Relaxed structures from a DFT study of a free-standing 0.43 nm diameter [110] nanowire of W (Im-3m); 4 atoms per repeat

They can include metastable forms, forms that only their symmetry keeps from distorting, and reference structures, such as a clean host or a free molecule. Many lattices were held, and may come from another functional.

A wire (4 W atoms), relaxed in PBEsol:
4
Lattice="4.487 0 0 0 13.7 0 0 -6.85 11.8645" pbc="T F F"
W 2.244 2.632 5.139
W 0 4.218 5.139
W 0 2.632 6.725
W 2.244 4.218 6.725

A wire (4 W atoms), relaxed in r2SCAN:
4
Lattice="4.487 0 0 0 13.7 0 0 -6.85 11.8645" pbc="T F F"
W 2.244 2.63 5.138
W 0 4.22 5.138
W 0 2.63 6.727
W 2.244 4.22 6.727
